Relaxed crystal structures

KCuO (I4/mmm), relaxed in r2SCAN+U:
{"group": "I4/mmm", "cell": {"a": 9.264, "c": 5.465}, "sites": [["K", "8i", 0.3112, 0, 0], ["Cu", "8h", 0.3613, 0.3613, 0], ["O", "8j", 0.2202, 0.5, 0]]}

NaCu3O2 (Ibam), relaxed in r2SCANh:
{"group": "Ibam", "cell": {"a": 5.85, "b": 9.491, "c": 5.49}, "sites": [["Na", "4a", 0, 0, 0.25], ["Cu", "4d", 0.5, 0, 0], ["Cu", "8e", 0.25, 0.25, 0.25], ["O", "8j", 0.2443, 0.1195, 0]]}
